Relaxed structures from a DFT study of these cases:
- a Ga dangling bond (backed by three N) with added H near the interface of SiO2 on GaN(1-100)
- a Ga dangling bond (backed by three N) near the interface of SiO2 on GaN(1-100)

They can include metastable forms and reference structures, such as a clean host or a free molecule. Learned potentials proposed many of the starting structures, and made any amorphous part.

A periodic cell (Ga80H5N80O70Si35, charge -1), relaxed in HSE06:
270
Lattice="12.7344 0 0 0 10.3688 0 -0.7418 0.9081 25.2844" pbc="T T T"
N 10.891 4.708 0.416
Ga 10.904 2.733 0.601
N 4.577 4.842 0.63
Ga 1.392 8.048 0.612
N 10.849 9.895 0.647
N 1.462 10.039 0.603
Ga 1.403 2.797 0.694
N 7.713 4.617 0.702
N 1.395 4.75 0.67
Ga 10.931 7.939 0.657
Ga 7.736 8.022 0.694
Ga 4.593 2.884 0.81
Ga 4.549 8.06 0.808
N 4.622 10.016 0.827
Ga 7.731 2.703 0.949
N 7.696 9.993 0.903
Ga 12.518 0.241 1.505
Ga 12.482 5.426 1.476
N 12.509 2.19 1.572
Ga 9.339 5.368 1.556
Ga 2.969 5.482 1.598
N 9.338 7.316 1.619
N 12.548 7.38 1.585
Ga 9.344 0.218 1.726
Ga 2.986 0.284 1.698
N 2.982 2.234 1.682
N 9.403 2.163 1.726
Ga 6.168 5.43 1.664
N 2.919 7.425 1.669
N 6.16 7.373 1.679
Ga 6.146 0.273 1.839
N 6.112 2.212 1.835
N 12.498 4.786 3.337
Ga 12.511 2.825 3.419
N 2.976 4.81 3.422
N 9.349 4.78 3.421
Ga 12.53 8.003 3.431
N 12.523 9.969 3.372
Ga 9.372 2.829 3.528
Ga 2.964 2.856 3.507
N 6.15 4.807 3.498
Ga 2.941 8.02 3.508
Ga 6.159 8.002 3.521
Ga 9.347 7.973 3.462
N 9.349 9.934 3.52
N 2.969 9.979 3.496
Ga 6.146 2.859 3.615
N 6.149 9.953 3.605
Ga 1.351 5.415 4.334
Ga 1.352 0.239 4.371
Ga 10.96 0.233 4.381
N 1.356 2.188 4.362
N 7.774 2.191 4.445
N 10.961 2.189 4.409
Ga 4.537 5.441 4.423
Ga 7.768 5.425 4.397
Ga 10.953 5.418 4.368
N 1.355 7.373 4.409
N 4.546 7.388 4.41
N 7.762 7.371 4.414
N 10.947 7.37 4.372
Ga 7.769 0.231 4.455
Ga 4.54 0.256 4.459
N 4.535 2.21 4.457
N 1.362 4.739 6.133
Ga 1.361 2.812 6.212
Ga 10.953 2.845 6.245
N 7.762 4.787 6.231
N 10.963 4.797 6.213
Ga 10.931 8.019 6.216
N 1.367 9.965 6.205
N 10.935 9.973 6.211
Ga 7.766 2.837 6.274
Ga 4.538 2.858 6.282
N 4.532 4.807 6.253
Ga 1.368 8.005 6.262
Ga 4.566 8.027 6.253
Ga 7.757 8.007 6.259
N 4.558 9.977 6.263
N 7.758 9.963 6.272
N 2.95 2.169 7.14
N 12.517 2.164 7.149
Ga 6.15 5.42 7.149
N 9.354 7.368 7.149
N 6.16 2.199 7.16
N 9.357 2.196 7.179
Ga 9.372 5.414 7.152
Ga -0.132 5.453 7.212
Ga 2.866 5.456 7.204
N 2.998 7.428 7.171
N 6.156 7.373 7.16
N 12.481 7.427 7.167
Ga 2.95 10.589 7.159
Ga 6.151 10.612 7.16
Ga 9.361 10.609 7.155
Ga 12.523 10.584 7.153
H 1.361 6.14 8.132
Ga -0.241 2.792 8.983
Ga 2.975 2.793 8.971
Ga 6.166 2.832 8.992
Ga 9.341 2.826 9.021
N 3.037 4.707 9.005
N 12.431 4.704 9.026
N 6.187 4.783 8.99
N 9.335 4.774 8.995
Ga -0.166 7.997 9.046
Ga 6.141 8.001 8.999
Ga 9.374 8.001 8.98
N -0.208 9.952 8.989
N 2.959 9.959 8.991
N 6.149 9.951 8.977
N 9.349 9.957 8.982
Ga 2.945 8.008 9.05
Ga 1.369 5.473 9.774
N 1.368 2.148 9.852
N 4.585 2.15 9.874
N 10.913 2.163 9.947
Ga 4.577 5.415 9.88
Ga 7.768 5.398 9.932
N 10.954 7.349 9.945
N 7.765 7.351 9.859
Ga 1.378 10.561 9.937
Ga 4.555 10.57 9.905
Ga 7.737 10.612 9.868
Ga 10.941 10.584 9.906
N 7.74 2.198 9.951
Ga 10.91 5.386 9.954
N 4.552 7.374 9.976
N 1.406 7.434 10.132
Ga 1.374 2.888 11.605
Ga 7.773 8.025 11.64
Ga 4.556 2.839 11.657
N 1.358 4.847 11.657
N 4.577 4.794 11.69
N 4.531 9.945 11.728
N 10.947 9.939 11.725
N 7.719 9.97 11.669
Ga 7.713 2.825 11.809
Ga 10.935 2.839 11.768
N 7.787 4.768 11.8
N 10.892 4.787 11.813
Ga 4.572 8.011 11.836
Ga 10.961 7.992 11.763
N 1.385 9.944 11.775
Ga 1.41 8.021 12.016
N 2.945 2.234 12.505
N 9.334 2.135 12.639
N -0.165 2.151 12.602
Ga 2.967 5.407 12.609
N 6.252 7.327 12.61
N 9.32 7.415 12.647
Ga 9.325 10.572 12.582
N 6.091 2.131 12.728
Ga -0.2 5.367 12.707
Ga 6.15 5.368 12.657
Ga -0.205 10.548 12.688
Ga 6.131 10.536 12.659
Ga 2.96 10.623 12.711
Ga 9.341 5.433 12.811
N -0.246 7.321 12.908
N 3.106 7.362 13.105
H 9.364 2.405 13.621
Si 2.888 2.875 14.139
O 2.875 4.458 14.127
Si 0.041 2.776 14.221
O -0.18 4.354 14.227
O 6.009 4.399 14.191
Si 6.375 7.961 14.248
Si 9.217 8.176 14.246
O 6.099 9.531 14.186
O 9.16 9.769 14.183
H 2.912 10.305 14.199
Si 5.751 2.834 14.325
O -0.243 9.614 14.267
Si 12.142 8.073 14.501
O 9.449 5.048 14.599
O 1.506 2.313 14.771
O 4.261 2.37 14.81
O 5.217 7.075 14.948
Si 3.639 7.467 14.868
O 7.83 7.601 14.888
O 10.6 7.753 14.94
O 11.654 1.954 15.048
O 6.643 2.149 15.454
O 3.686 8.9 15.677
O 2.857 6.441 15.84
O 0.158 7.391 15.754
Si 9.348 4.724 16.163
O 7.894 4.139 16.516
Si 11.369 2.321 16.586
O 10.382 3.564 16.605
Si 7.254 2.713 16.827
O 8.233 1.496 17.159
O 0.03 2.737 17.269
O 9.588 5.882 17.265
Si 3.895 9.154 17.276
O 10.772 1.057 17.393
Si 0.094 7.586 17.367
Si 2.786 6.415 17.464
O 0.393 9.16 17.59
O 2.793 10.285 17.641
O 1.245 6.589 17.923
O 3.63 7.704 17.963
O 5.279 9.627 18.002
O 6.29 2.978 18.08
Si 9.366 1.099 18.191
O 3.413 5.098 18.154
O 11.483 7.28 18.184
Si 1.442 9.986 18.478
Si 10.114 6.551 18.628
Si 0.436 2.507 18.81
O 9.047 10.044 18.802
O 0.818 0.968 19.055
O 1.651 3.461 19.127
O 8.947 7.536 19.145
O 9.427 2.251 19.326
Si 3.101 4.041 19.347
O 4.155 2.833 19.408
Si 5.738 2.577 19.529
Si 5.627 9.861 19.593
O 1.847 9.013 19.677
O 6.037 1.033 19.831
O 11.962 2.94 19.768
Si 8.561 8.927 19.839
O 10.43 5.621 19.941
O 6.946 9.007 20.037
Si 10.603 2.405 20.429
O 4.316 9.581 20.522
O 6.396 3.423 20.749
O 3.113 4.709 20.807
Si 2.922 8.794 20.84
O 3.331 7.258 20.93
O 10.896 0.925 20.964
O 8.165 5.333 21.159
O 5.477 5.819 21.225
O 9.423 9.122 21.212
Si 9.765 5.093 21.329
O 10.098 3.512 21.481
Si 3.882 5.901 21.535
Si 6.693 4.793 21.55
O 12.058 9.004 21.78
Si 10.713 9.927 21.8
O 2.06 9.174 22.14
O 10.344 5.771 22.713
Si 0.583 9.307 22.794
O 3.486 5.801 23.11
O 0.316 10.89 23.12
O 6.705 4.685 23.17
O 10.522 10.436 23.311
O 8.209 11.055 23.828
O 2.628 0.904 23.851
O 8.27 6.607 23.946
O 5.426 11.086 23.89
Si 9.874 6.469 24.112
O 5.632 6.819 24.126
O 0.556 8.446 24.152
Si 9.74 1.042 24.295
Si 1.096 1.298 24.272
Si 6.901 5.858 24.26
O 10.084 2.604 24.37
O 0.787 2.859 24.371
Si 4.043 6.626 24.375
O 10.434 7.928 24.372
Si 4.03 1.31 24.509
O 3.486 8.104 24.521
H 7.035 8.742 24.462
Si 6.858 1.179 24.551
O 4.075 2.903 24.55
O 6.95 2.75 24.668
H 0.685 5.992 24.989
